Relaxed surfaces of AuYS2 (R-3m)

Miller indices refer to the conventional cell with roughly a = 4.0 Å, c = 22.6 Å. A slab's termination, or an adsorbate's site, needn't be the most stable one. Unless it was free, the lattice is the bulk crystal's, which may come from another functional.

A (01-12) slab (5 Au, 10 S and 5 Y atoms), relaxed in r2SCAN+rVV10:
20
Lattice="4.0605 0 0 0 7.7228 0 0 0 30.0859" pbc="T T F"
S 0 3.597 7.724
Au 0 5.734 8.543
Y 2.03 2.167 8.603
S 0 0.279 8.919
S 2.03 2.289 11.231
Y 0 0.523 11.637
Au 2.03 4.464 11.842
S 2.03 6.649 12.409
S 0 1.278 14.308
Au 0 3.453 15.043
Y 2.03 7.314 15.043
S 0 5.627 15.778
S 2.03 0.256 17.677
Au 2.03 2.442 18.244
Y 0 6.383 18.449
S 2.03 4.617 18.855
S 0 6.627 21.167
Au 0 1.171 21.543
Y 2.03 4.738 21.483
S 0 3.308 22.362

A (01-15) slab (12 Au, 24 S and 12 Y atoms), relaxed in r2SCAN+rVV10:
48
Lattice="8.1211 0 0 2.0303 9.4072 0 0 0 31.8039" pbc="T T F"
S 8.151 5.403 8.79
S 4.022 5.531 8.786
S 8.101 1.927 9.004
S 4.083 1.964 9.028
Y 2.096 3.76 9.311
Y 6.019 3.811 9.32
Au 1.997 9.014 9.352
Au 8.316 7.119 10.305
Au 3.858 7.195 10.343
Y 4.064 1.283 11.581
Y 8.109 1.399 11.743
S 8.138 8.877 11.809
S 2.065 3.159 11.888
S 6.046 3.183 11.89
S 4.031 8.92 11.871
Au 2.095 5.009 13.212
Au 6.022 4.981 13.288
S 4.092 1.08 14.372
S 8.09 1.098 14.479
S 2.063 6.855 14.538
Y 8.121 8.651 14.537
S 6.061 6.85 14.586
Y 4.063 8.734 14.603
Au 4.125 2.837 15.834
Au 8.056 2.832 15.969
Y 2.028 6.342 17.201
S 8.151 8.226 17.217
S 4.091 4.571 17.325
Y 6.091 6.425 17.267
S 4.028 8.222 17.266
S 8.089 4.589 17.432
Au 6.159 0.688 18.516
Au 1.965 0.66 18.592
S 1.995 2.51 19.916
S 6.136 2.486 19.914
S 2.06 6.156 19.933
S 6.073 6.199 19.995
Y 4.073 4.27 20.061
Y 8.117 4.386 20.223
Au 2.233 7.881 21.461
Au 5.896 7.958 21.499
Y 1.965 1.909 22.493
Y 6.162 1.858 22.484
Au 4.094 6.062 22.452
S 4.08 3.742 22.8
S 8.098 3.705 22.776
S 0.038 0.138 23.018
S 4.03 0.266 23.014

A (0001) slab (4 Au, 8 S and 4 Y atoms), relaxed in r2SCAN+rVV10:
16
Lattice="4.0605 0 0 0 7.0331 0 0 0 30.0167" pbc="T T F"
Au 0 2.138 9.36
S 2.03 3.443 9.704
S 0 6.805 9.862
Y 2.03 0.942 11.345
Y 0 4.536 11.32
S 0 2.193 12.737
S 2.03 5.643 12.734
Au 0 2.407 15.005
Au 2.03 5.798 15.012
S 0 2.562 17.283
S 2.03 6.012 17.279
Y 0 0.23 18.671
Y 2.03 3.669 18.696
S 2.03 1.4 20.154
S 0 4.762 20.313
Au 2.03 6.067 20.656
